Relaxed structures from a DFT study of Al(Me-amd) adsorbed on Ru(0001)

They can include metastable forms and reference structures, such as a clean host or a free molecule. Learned potentials proposed many of the starting structures, and made any amorphous part.

A slab (AlC4H9N2Ru64), relaxed in rev-vdW-DF2 with the first 32 atoms held:
80
Lattice="10.8425 0 0 -5.4212 9.3898 0 0 0 25" pbc="T T F"
Ru 0 1.565 6
Ru 2.711 1.565 6
Ru 5.421 1.565 6
Ru 8.132 1.565 6
Ru -1.355 3.912 6
Ru 1.355 3.912 6
Ru 4.066 3.912 6
Ru 6.777 3.912 6
Ru -2.711 6.26 6
Ru 0 6.26 6
Ru 2.711 6.26 6
Ru 5.421 6.26 6
Ru -4.066 8.607 6
Ru -1.355 8.607 6
Ru 1.355 8.607 6
Ru 4.066 8.607 6
Ru 1.355 0.783 8.138
Ru 4.066 0.783 8.138
Ru 6.777 0.783 8.138
Ru 9.487 0.783 8.138
Ru 0 3.13 8.138
Ru 2.711 3.13 8.138
Ru 5.421 3.13 8.138
Ru 8.132 3.13 8.138
Ru -1.355 5.477 8.138
Ru 1.355 5.477 8.138
Ru 4.066 5.477 8.138
Ru 6.777 5.477 8.138
Ru -2.711 7.825 8.138
Ru 0 7.825 8.138
Ru 2.711 7.825 8.138
Ru 5.421 7.825 8.138
Ru 0.01 1.556 10.259
Ru 2.712 1.555 10.251
Ru 5.427 1.562 10.268
Ru 8.138 1.562 10.269
Ru -1.353 3.911 10.259
Ru 1.364 3.908 10.28
Ru 4.075 3.916 10.251
Ru 6.784 3.911 10.271
Ru -2.708 6.259 10.277
Ru 0.003 6.258 10.259
Ru 2.724 6.256 10.259
Ru 5.431 6.259 10.277
Ru -4.061 8.6 10.277
Ru -1.35 8.601 10.271
Ru 1.361 8.604 10.269
Ru 4.071 8.604 10.269
Ru 1.359 0.782 12.338
Ru 4.064 0.787 12.332
Ru 6.777 0.782 12.331
Ru 9.493 0.786 12.332
Ru -0.036 3.123 12.343
Ru 5.416 3.129 12.332
Ru 8.14 3.13 12.333
Ru -1.353 5.476 12.337
Ru 1.343 5.513 12.342
Ru 4.068 5.475 12.338
Ru 6.778 5.473 12.337
Ru -2.705 7.826 12.337
Ru 0.004 7.818 12.333
Ru 2.711 7.819 12.332
Ru 5.418 7.827 12.338
Ru 2.755 3.104 12.354
Al 1.497 3.836 14.388
H -0.402 1.317 15.526
H 2.696 6.762 15.505
N 0.544 3.121 15.906
N 1.628 5.031 15.899
C -0.426 2.117 16.279
H 9.386 2.514 16.304
C 1.993 6.382 16.259
H 1.126 7.065 16.275
C 0.745 4.272 16.562
H 2.494 6.423 17.242
H -0.196 1.669 17.26
H -0.93 5.17 17.514
C 0.019 4.685 17.8
H -0.225 3.817 18.424
H 0.604 5.406 18.383

A slab (AlC4H9N2Ru64), relaxed in rev-vdW-DF2 with the first 32 atoms held:
80
Lattice="10.8425 0 0 -5.4212 9.3898 0 0 0 25" pbc="T T F"
Ru 0 1.565 6
Ru 2.711 1.565 6
Ru 5.421 1.565 6
Ru 8.132 1.565 6
Ru -1.355 3.912 6
Ru 1.355 3.912 6
Ru 4.066 3.912 6
Ru 6.777 3.912 6
Ru -2.711 6.26 6
Ru 0 6.26 6
Ru 2.711 6.26 6
Ru 5.421 6.26 6
Ru -4.066 8.607 6
Ru -1.355 8.607 6
Ru 1.355 8.607 6
Ru 4.066 8.607 6
Ru 1.355 0.783 8.138
Ru 4.066 0.783 8.138
Ru 6.777 0.783 8.138
Ru 9.487 0.783 8.138
Ru 0 3.13 8.138
Ru 2.711 3.13 8.138
Ru 5.421 3.13 8.138
Ru 8.132 3.13 8.138
Ru -1.355 5.477 8.138
Ru 1.355 5.477 8.138
Ru 4.066 5.477 8.138
Ru 6.777 5.477 8.138
Ru -2.711 7.825 8.138
Ru 0 7.825 8.138
Ru 2.711 7.825 8.138
Ru 5.421 7.825 8.138
Ru 5.422 6.264 10.25
Ru 0.013 1.564 10.277
Ru 2.717 1.561 10.264
Ru 5.431 1.559 10.275
Ru 8.142 1.56 10.275
Ru -1.357 3.901 10.272
Ru 1.361 3.907 10.263
Ru 4.074 3.909 10.261
Ru 6.787 3.899 10.251
Ru -2.713 6.251 10.269
Ru 0.01 6.268 10.257
Ru 2.715 6.259 10.278
Ru -4.072 8.6 10.271
Ru -1.334 8.601 10.258
Ru 1.36 8.604 10.26
Ru 4.076 8.606 10.276
Ru 1.34 0.8 12.322
Ru 4.09 0.819 12.318
Ru 6.784 0.788 12.333
Ru 9.497 0.784 12.334
Ru 0.006 3.101 12.321
Ru 2.715 3.132 12.327
Ru 5.421 3.131 12.331
Ru 8.121 3.101 12.337
Ru 1.399 5.473 12.318
Ru 4.074 5.475 12.331
Ru 2.721 7.822 12.329
Ru 5.393 7.821 12.339
Ru 6.712 5.435 12.362
Ru -1.287 5.471 12.356
Ru -0.023 7.808 12.436
Ru -2.68 7.883 12.355
Al -2.992 6.091 14.396
N -1.067 5.891 14.468
C -0.821 7.354 14.455
N -2.215 7.863 14.466
H 3.514 0.558 14.816
H 0.901 5.134 14.802
H -0.441 3.994 15.085
H -3.562 9.339 15.083
C -0.134 5.044 15.2
C -2.497 9.088 15.203
H 1.074 7.438 15.482
H 0.184 8.965 15.479
C 0.071 7.877 15.561
H -0.112 5.299 16.274
H -2.273 8.975 16.279
H -0.345 7.637 16.561

A slab (AlC4H9N2Ru64), relaxed in rev-vdW-DF2 with the first 32 atoms held:
80
Lattice="10.8425 0 0 -5.4212 9.3898 0 0 0 25" pbc="T T F"
Ru 0 1.565 6
Ru 2.711 1.565 6
Ru 5.421 1.565 6
Ru 8.132 1.565 6
Ru -1.355 3.912 6
Ru 1.355 3.912 6
Ru 4.066 3.912 6
Ru 6.777 3.912 6
Ru -2.711 6.26 6
Ru 0 6.26 6
Ru 2.711 6.26 6
Ru 5.421 6.26 6
Ru -4.066 8.607 6
Ru -1.355 8.607 6
Ru 1.355 8.607 6
Ru 4.066 8.607 6
Ru 1.355 0.783 8.138
Ru 4.066 0.783 8.138
Ru 6.777 0.783 8.138
Ru 9.487 0.783 8.138
Ru 0 3.13 8.138
Ru 2.711 3.13 8.138
Ru 5.421 3.13 8.138
Ru 8.132 3.13 8.138
Ru -1.355 5.477 8.138
Ru 1.355 5.477 8.138
Ru 4.066 5.477 8.138
Ru 6.777 5.477 8.138
Ru -2.711 7.825 8.138
Ru 0 7.825 8.138
Ru 2.711 7.825 8.138
Ru 5.421 7.825 8.138
Ru 0.002 1.566 10.249
Ru 2.713 1.561 10.28
Ru 5.43 1.565 10.26
Ru 8.138 1.562 10.271
Ru -1.353 3.913 10.278
Ru 1.354 3.91 10.257
Ru 4.076 3.909 10.261
Ru 6.787 3.911 10.276
Ru -2.703 6.251 10.278
Ru 0.007 6.256 10.271
Ru 2.716 6.256 10.269
Ru 5.429 6.255 10.269
Ru -4.057 8.598 10.252
Ru -1.354 8.597 10.259
Ru 1.362 8.604 10.268
Ru 4.072 8.604 10.269
Ru 4.108 0.774 12.342
Ru 6.773 0.781 12.332
Ru 9.497 0.783 12.333
Ru 0.006 3.127 12.337
Ru 5.426 3.129 12.337
Ru 8.135 3.125 12.337
Ru 2.725 3.166 12.342
Ru -1.346 5.48 12.339
Ru 1.359 5.47 12.333
Ru 4.068 5.473 12.331
Ru 6.778 5.477 12.337
Ru -2.707 7.825 12.337
Ru -0.001 7.83 12.332
Ru 2.71 7.825 12.331
Ru 5.428 7.828 12.332
Ru 1.319 0.759 12.356
Al 2.585 1.484 14.389
H 1.37 4.409 15.497
H -0.892 8.386 15.525
N 3.567 0.793 15.901
N 2.463 2.692 15.89
C 2.092 4.044 16.241
H 2.953 4.736 16.231
H 5.587 0.221 16.252
C -0.859 9.2 16.263
C 3.369 1.952 16.543
H 1.612 4.092 17.234
H -1.055 8.766 17.258
H 5.041 2.915 17.434
C 4.122 2.396 17.754
H 4.417 1.541 18.374
H 3.531 3.099 18.354

A slab (AlC4H9N2Ru64), relaxed in rev-vdW-DF2 with the first 32 atoms held:
80
Lattice="10.8425 0 0 -5.4212 9.3898 0 0 0 25" pbc="T T F"
Ru 0 1.565 6
Ru 2.711 1.565 6
Ru 5.421 1.565 6
Ru 8.132 1.565 6
Ru -1.355 3.912 6
Ru 1.355 3.912 6
Ru 4.066 3.912 6
Ru 6.777 3.912 6
Ru -2.711 6.26 6
Ru 0 6.26 6
Ru 2.711 6.26 6
Ru 5.421 6.26 6
Ru -4.066 8.607 6
Ru -1.355 8.607 6
Ru 1.355 8.607 6
Ru 4.066 8.607 6
Ru 1.355 0.783 8.138
Ru 4.066 0.783 8.138
Ru 6.777 0.783 8.138
Ru 9.487 0.783 8.138
Ru 0 3.13 8.138
Ru 2.711 3.13 8.138
Ru 5.421 3.13 8.138
Ru 8.132 3.13 8.138
Ru -1.355 5.477 8.138
Ru 1.355 5.477 8.138
Ru 4.066 5.477 8.138
Ru 6.777 5.477 8.138
Ru -2.711 7.825 8.138
Ru 0 7.825 8.138
Ru 2.711 7.825 8.138
Ru 5.421 7.825 8.138
Ru 4.079 8.609 10.244
Ru 0.009 1.562 10.273
Ru 2.716 1.56 10.275
Ru 5.428 1.564 10.271
Ru 8.138 1.561 10.269
Ru -1.35 3.908 10.269
Ru 1.36 3.901 10.254
Ru 4.073 3.906 10.272
Ru 6.781 3.909 10.27
Ru -2.707 6.256 10.268
Ru 0.008 6.257 10.264
Ru 2.716 6.256 10.264
Ru 5.429 6.257 10.269
Ru -4.056 8.605 10.276
Ru -1.357 8.606 10.254
Ru 1.36 8.605 10.264
Ru 1.359 0.78 12.336
Ru 4.074 0.782 12.332
Ru 6.776 0.777 12.339
Ru 9.489 0.781 12.332
Ru 0.001 3.131 12.333
Ru 2.716 3.132 12.332
Ru 5.42 3.129 12.337
Ru 8.133 3.127 12.331
Ru 1.343 5.45 12.341
Ru -1.349 5.48 12.337
Ru 4.067 5.476 12.337
Ru 6.774 5.477 12.333
Ru -2.705 7.817 12.334
Ru -0.025 7.82 12.342
Ru 2.748 7.843 12.349
Ru 5.42 7.819 12.332
Al 1.523 7.12 14.402
H 2.853 4.252 15.505
H 4.95 0.173 15.553
N 1.722 5.94 15.914
N 0.558 7.803 15.928
H 1.326 3.892 16.337
C 2.16 4.613 16.28
H -1.464 8.319 16.341
C -0.453 8.762 16.306
C 0.819 6.666 16.588
H 2.698 4.609 17.244
H -0.236 9.222 17.286
H -0.815 5.74 17.584
C 0.135 6.236 17.843
H 0.747 5.521 18.407
H -0.103 7.098 18.478

A slab (AlC4H9N2Ru64), relaxed in rev-vdW-DF2 with the first 32 atoms held:
80
Lattice="10.8425 0 0 -5.4212 9.3898 0 0 0 25" pbc="T T F"
Ru 0 1.565 6
Ru 2.711 1.565 6
Ru 5.421 1.565 6
Ru 8.132 1.565 6
Ru -1.355 3.912 6
Ru 1.355 3.912 6
Ru 4.066 3.912 6
Ru 6.777 3.912 6
Ru -2.711 6.26 6
Ru 0 6.26 6
Ru 2.711 6.26 6
Ru 5.421 6.26 6
Ru -4.066 8.607 6
Ru -1.355 8.607 6
Ru 1.355 8.607 6
Ru 4.066 8.607 6
Ru 1.355 0.783 8.138
Ru 4.066 0.783 8.138
Ru 6.777 0.783 8.138
Ru 9.487 0.783 8.138
Ru 0 3.13 8.138
Ru 2.711 3.13 8.138
Ru 5.421 3.13 8.138
Ru 8.132 3.13 8.138
Ru -1.355 5.477 8.138
Ru 1.355 5.477 8.138
Ru 4.066 5.477 8.138
Ru 6.777 5.477 8.138
Ru -2.711 7.825 8.138
Ru 0 7.825 8.138
Ru 2.711 7.825 8.138
Ru 5.421 7.825 8.138
Ru 2.712 1.566 10.248
Ru 0.006 1.562 10.27
Ru 5.424 1.56 10.281
Ru 8.142 1.565 10.259
Ru -1.345 3.911 10.276
Ru 1.358 3.913 10.279
Ru 4.066 3.909 10.258
Ru 6.786 3.909 10.262
Ru -2.703 6.255 10.269
Ru 0.007 6.251 10.278
Ru 2.718 6.255 10.271
Ru 5.427 6.256 10.269
Ru -4.059 8.604 10.269
Ru -1.346 8.598 10.252
Ru 1.356 8.597 10.257
Ru 4.072 8.604 10.267
Ru 1.365 0.783 12.332
Ru 6.821 0.774 12.339
Ru 9.484 0.78 12.332
Ru 0.003 3.125 12.337
Ru 2.717 3.127 12.338
Ru 8.137 3.129 12.337
Ru 5.435 3.163 12.344
Ru -1.354 5.477 12.337
Ru 1.365 5.48 12.339
Ru 4.07 5.469 12.334
Ru 6.779 5.472 12.332
Ru -2.704 7.828 12.332
Ru 0.004 7.825 12.337
Ru 2.71 7.829 12.331
Ru 5.421 7.825 12.331
Ru 4.028 0.761 12.355
Al 5.314 1.453 14.388
H 4.236 4.41 15.545
H 1.725 8.252 15.471
N 6.263 0.691 15.887
N 5.242 2.635 15.912
H 8.25 0.017 16.246
C 1.786 9.043 16.233
C 4.924 3.992 16.294
H 5.814 4.644 16.323
C 6.111 1.843 16.554
H 1.557 8.59 17.213
H 4.423 4.034 17.277
H 7.803 2.735 17.481
C 6.872 2.226 17.781
H 7.147 1.343 18.369
H 6.296 2.92 18.405
